Relaxed structures from a DFT study of HN(CH3)2 adsorbed on Al/Rh-terminated RhAl(110)

They can include metastable forms and reference structures, such as a clean host or a free molecule. Learned potentials proposed many of the starting structures, and made any amorphous part.

A slab (Al32C2H7NRh32), relaxed in rev-vdW-DF2 with the first 32 atoms held:
74
Lattice="10.3569 0 0 -3.4523 9.7646 0 0 0 22.5" pbc="T T F"
Rh 0.863 1.221 6
Al 3.452 1.221 6
Rh 6.042 1.221 6
Al 8.631 1.221 6
Al 0 3.662 6
Rh 2.589 3.662 6
Al 5.178 3.662 6
Rh 7.768 3.662 6
Rh -0.863 6.103 6
Al 1.726 6.103 6
Rh 4.315 6.103 6
Al 6.905 6.103 6
Al -1.726 8.544 6
Rh 0.863 8.544 6
Al 3.452 8.544 6
Rh 6.042 8.544 6
Al 0 0 8.114
Rh 2.589 0 8.114
Al 5.178 0 8.114
Rh 7.768 0 8.114
Rh -0.863 2.441 8.114
Al 1.726 2.441 8.114
Rh 4.315 2.441 8.114
Al 6.905 2.441 8.114
Al -1.726 4.882 8.114
Rh 0.863 4.882 8.114
Al 3.452 4.882 8.114
Rh 6.042 4.882 8.114
Rh -2.589 7.324 8.114
Al 0 7.324 8.114
Rh 2.589 7.324 8.114
Al 5.179 7.324 8.114
Rh 0.867 1.218 10.181
Al 3.453 1.219 10.243
Rh 6.046 1.225 10.195
Al 8.627 1.226 10.249
Al -0.001 3.664 10.243
Rh 2.585 3.663 10.182
Al 5.181 3.657 10.25
Rh 7.762 3.657 10.197
Rh -0.862 6.105 10.188
Al 1.725 6.102 10.249
Rh 4.312 6.105 10.181
Al 6.907 6.103 10.242
Al -1.725 8.545 10.25
Rh 0.863 8.543 10.188
Al 3.45 8.544 10.24
Rh 6.046 8.541 10.181
Rh -0.861 2.446 12.243
Rh 4.313 2.438 12.244
Rh 6.044 4.886 12.24
Rh 4.317 9.762 12.237
Rh 2.588 0.003 12.255
Rh 0.864 4.88 12.256
Rh -2.591 7.326 12.254
Rh 2.591 7.324 12.253
Al 0.001 0.007 12.423
Al 5.177 0.006 12.414
Al 1.723 2.441 12.442
Al -1.725 4.88 12.413
Al 3.45 4.879 12.415
Al 0.001 7.325 12.442
Al 5.179 7.324 12.425
Al 6.888 2.432 12.726
N 7.084 2.482 14.841
H 8.077 2.76 14.89
H 7.593 0.435 15.016
H 6.433 4.489 15.018
H 5.902 0.836 15.426
H 5.205 3.256 15.389
C 6.945 1.172 15.515
C 6.265 3.519 15.508
H 7.212 1.25 16.581
H 6.516 3.589 16.58

A slab (Al32C2H7NRh32), relaxed in rev-vdW-DF2 with the first 32 atoms held:
74
Lattice="10.3569 0 0 -3.4523 9.7646 0 0 0 22.5" pbc="T T F"
Rh 0.863 1.221 6
Al 3.452 1.221 6
Rh 6.042 1.221 6
Al 8.631 1.221 6
Al 0 3.662 6
Rh 2.589 3.662 6
Al 5.178 3.662 6
Rh 7.768 3.662 6
Rh -0.863 6.103 6
Al 1.726 6.103 6
Rh 4.315 6.103 6
Al 6.905 6.103 6
Al -1.726 8.544 6
Rh 0.863 8.544 6
Al 3.452 8.544 6
Rh 6.042 8.544 6
Al 0 0 8.114
Rh 2.589 0 8.114
Al 5.178 0 8.114
Rh 7.768 0 8.114
Rh -0.863 2.441 8.114
Al 1.726 2.441 8.114
Rh 4.315 2.441 8.114
Al 6.905 2.441 8.114
Al -1.726 4.882 8.114
Rh 0.863 4.882 8.114
Al 3.452 4.882 8.114
Rh 6.042 4.882 8.114
Rh -2.589 7.324 8.114
Al 0 7.324 8.114
Rh 2.589 7.324 8.114
Al 5.179 7.324 8.114
Rh 0.861 1.222 10.183
Al 3.448 1.214 10.247
Rh 6.04 1.22 10.184
Al 8.632 1.222 10.246
Al -0.001 3.66 10.246
Rh 2.589 3.66 10.182
Rh 7.738 3.683 10.199
Rh -0.863 6.105 10.184
Al 1.727 6.105 10.247
Rh 4.345 6.082 10.198
Rh 0.867 8.541 10.185
Al 3.451 8.542 10.247
Rh 6.043 8.545 10.182
Al -1.721 8.55 10.247
Al 5.179 3.662 10.28
Al 6.905 6.103 10.28
Rh 9.49 2.444 12.248
Rh 2.59 -0.001 12.259
Rh 7.767 0.002 12.255
Rh 4.298 2.418 12.255
Rh 0.861 4.883 12.255
Rh -2.573 7.347 12.255
Rh 2.599 7.317 12.252
Al 0.008 0.018 12.449
Al 1.712 2.428 12.449
Al 6.914 2.417 12.378
Al -1.7 4.881 12.378
Al 3.422 4.877 12.368
Rh 6.053 4.874 12.417
Al 5.174 7.354 12.368
Al 0.017 7.336 12.451
Al 1.72 9.745 12.451
N 5.934 4.958 14.705
H 5.1 5.548 14.804
H 4.775 3.195 14.931
H 7.21 6.639 14.93
H 6.515 3.01 15.28
H 7.964 5.061 15.28
C 5.648 3.678 15.392
C 7.046 5.655 15.392
H 5.464 3.844 16.468
H 6.827 5.774 16.468

A slab (Al32C2H7NRh32), relaxed in rev-vdW-DF2 with the first 32 atoms held:
74
Lattice="10.3569 0 0 -3.4523 9.7646 0 0 0 22.5" pbc="T T F"
Rh 0.863 1.221 6
Al 3.452 1.221 6
Rh 6.042 1.221 6
Al 8.631 1.221 6
Al 0 3.662 6
Rh 2.589 3.662 6
Al 5.178 3.662 6
Rh 7.768 3.662 6
Rh -0.863 6.103 6
Al 1.726 6.103 6
Rh 4.315 6.103 6
Al 6.905 6.103 6
Al -1.726 8.544 6
Rh 0.863 8.544 6
Al 3.452 8.544 6
Rh 6.042 8.544 6
Al 0 0 8.114
Rh 2.589 0 8.114
Al 5.178 0 8.114
Rh 7.768 0 8.114
Rh -0.863 2.441 8.114
Al 1.726 2.441 8.114
Rh 4.315 2.441 8.114
Al 6.905 2.441 8.114
Al -1.726 4.882 8.114
Rh 0.863 4.882 8.114
Al 3.452 4.882 8.114
Rh 6.042 4.882 8.114
Rh -2.589 7.324 8.114
Al 0 7.324 8.114
Rh 2.589 7.324 8.114
Al 5.179 7.324 8.114
Rh 0.866 1.218 10.181
Al 3.453 1.221 10.249
Rh 6.04 1.219 10.188
Al 8.628 1.221 10.242
Al -0.003 3.666 10.25
Rh 2.594 3.66 10.182
Al 5.179 3.66 10.243
Rh 7.773 3.667 10.197
Rh -0.867 6.099 10.195
Al 1.725 6.104 10.243
Rh 4.311 6.105 10.181
Al 6.908 6.098 10.249
Al -1.724 8.544 10.241
Rh 0.863 8.545 10.188
Al 3.451 8.543 10.25
Rh 6.037 8.547 10.181
Rh 9.491 2.437 12.24
Rh 0.865 4.886 12.245
Rh 6.039 4.877 12.243
Rh -2.591 7.326 12.237
Rh 2.587 -0.001 12.253
Rh 4.315 2.443 12.256
Rh 2.59 7.32 12.255
Rh 4.317 9.762 12.254
Al 10.356 -0.001 12.425
Al 1.728 2.445 12.416
Al 6.903 2.443 12.413
Al 3.455 4.883 12.442
Al 0.002 7.318 12.414
Al 5.178 7.317 12.423
Al 1.725 9.763 12.442
Al -1.71 4.891 12.727
N 8.447 4.843 14.841
H 7.452 4.574 14.888
H 9.077 2.829 15.02
H -2.398 6.895 15.016
H -0.04 4.05 15.394
H -0.713 6.477 15.428
C -1.103 3.798 15.511
C -1.759 6.152 15.515
H 9 3.73 16.581
H -2.029 6.076 16.581

A slab (Al32C2H7NRh32), relaxed in rev-vdW-DF2 with the first 32 atoms held:
74
Lattice="10.3569 0 0 -3.4523 9.7646 0 0 0 22.5" pbc="T T F"
Rh 0.863 1.221 6
Al 3.452 1.221 6
Rh 6.042 1.221 6
Al 8.631 1.221 6
Al 0 3.662 6
Rh 2.589 3.662 6
Al 5.178 3.662 6
Rh 7.768 3.662 6
Rh -0.863 6.103 6
Al 1.726 6.103 6
Rh 4.315 6.103 6
Al 6.905 6.103 6
Al -1.726 8.544 6
Rh 0.863 8.544 6
Al 3.452 8.544 6
Rh 6.042 8.544 6
Al 0 0 8.114
Rh 2.589 0 8.114
Al 5.178 0 8.114
Rh 7.768 0 8.114
Rh -0.863 2.441 8.114
Al 1.726 2.441 8.114
Rh 4.315 2.441 8.114
Al 6.905 2.441 8.114
Al -1.726 4.882 8.114
Rh 0.863 4.882 8.114
Al 3.452 4.882 8.114
Rh 6.042 4.882 8.114
Rh -2.589 7.324 8.114
Al 0 7.324 8.114
Rh 2.589 7.324 8.114
Al 5.179 7.324 8.114
Rh 0.863 1.217 10.181
Rh 6.01 1.243 10.2
Al 8.63 1.219 10.245
Rh 2.62 3.64 10.2
Al 0.002 3.663 10.245
Rh 7.769 3.665 10.181
Rh -0.861 6.101 10.183
Al 1.725 6.102 10.245
Rh 4.318 6.105 10.181
Al 6.908 6.108 10.249
Al -1.73 8.538 10.249
Rh 0.859 8.543 10.181
Al 3.453 8.546 10.245
Rh 6.039 8.545 10.184
Al 3.451 1.219 10.284
Al 5.179 3.663 10.285
Rh 7.759 0.006 12.245
Rh 0.872 4.876 12.245
Rh -0.859 2.439 12.253
Rh 6.057 4.903 12.265
Rh 2.586 7.327 12.252
Rh 7.766 7.321 12.259
Rh -0.88 9.741 12.262
Al 1.705 2.428 12.373
Rh 4.318 2.446 12.427
Al 6.938 2.454 12.369
Al 3.454 4.918 12.367
Al -0.008 7.304 12.45
Al 1.721 9.74 12.372
Al 6.889 9.75 12.45
Al -1.713 4.893 12.456
Al 5.184 7.339 12.456
N 4.42 2.586 14.709
H 5.03 3.412 14.751
H 6.095 1.304 14.976
H 2.701 3.809 14.976
H 4.504 0.565 15.31
H 2.463 2.072 15.312
C 5.103 1.48 15.415
C 3.163 2.914 15.416
H 5.216 1.714 16.488
H 3.354 3.091 16.489

A slab (Al32C2H7NRh32), relaxed in rev-vdW-DF2 with the first 32 atoms held:
74
Lattice="10.3569 0 0 -3.4523 9.7646 0 0 0 22.5" pbc="T T F"
Rh 0.863 1.221 6
Al 3.452 1.221 6
Rh 6.042 1.221 6
Al 8.631 1.221 6
Al 0 3.662 6
Rh 2.589 3.662 6
Al 5.178 3.662 6
Rh 7.768 3.662 6
Rh -0.863 6.103 6
Al 1.726 6.103 6
Rh 4.315 6.103 6
Al 6.905 6.103 6
Al -1.726 8.544 6
Rh 0.863 8.544 6
Al 3.452 8.544 6
Rh 6.042 8.544 6
Al 0 0 8.114
Rh 2.589 0 8.114
Al 5.178 0 8.114
Rh 7.768 0 8.114
Rh -0.863 2.441 8.114
Al 1.726 2.441 8.114
Rh 4.315 2.441 8.114
Al 6.905 2.441 8.114
Al -1.726 4.882 8.114
Rh 0.863 4.882 8.114
Al 3.452 4.882 8.114
Rh 6.042 4.882 8.114
Rh -2.589 7.324 8.114
Al 0 7.324 8.114
Rh 2.589 7.324 8.114
Al 5.179 7.324 8.114
Rh 0.858 1.216 10.197
Al 3.451 1.223 10.243
Rh 6.037 1.222 10.182
Al 8.634 1.216 10.25
Al 0.003 3.662 10.241
Rh 2.591 3.664 10.188
Al 5.177 3.661 10.249
Rh 7.764 3.664 10.181
Rh -0.859 6.1 10.181
Al 1.727 6.104 10.249
Rh 4.315 6.102 10.188
Al 6.903 6.103 10.24
Al -1.729 8.549 10.249
Rh 0.867 8.542 10.181
Al 3.453 8.543 10.243
Rh 6.046 8.548 10.195
Rh 2.592 0.005 12.243
Rh -0.861 2.446 12.24
Rh -2.588 7.321 12.237
Rh 4.313 9.761 12.245
Rh 4.316 2.439 12.256
Rh 0.861 4.885 12.254
Rh 6.043 4.883 12.253
Rh 2.588 7.327 12.255
Al 5.176 0 12.442
Al 1.728 2.439 12.412
Al 6.903 2.438 12.415
Al -1.725 4.884 12.425
Al 3.453 4.884 12.441
Al 0.001 7.33 12.423
Al 5.177 7.329 12.414
Al 6.889 9.756 12.727
N 0.181 0.042 14.841
H 1.177 0.31 14.89
H -0.452 2.056 15.014
H 7.576 7.756 15.022
H 8.668 0.834 15.394
H 5.889 8.173 15.427
C 9.731 1.088 15.508
C 6.934 8.5 15.518
H -0.371 1.161 16.578
H 7.199 8.577 16.585
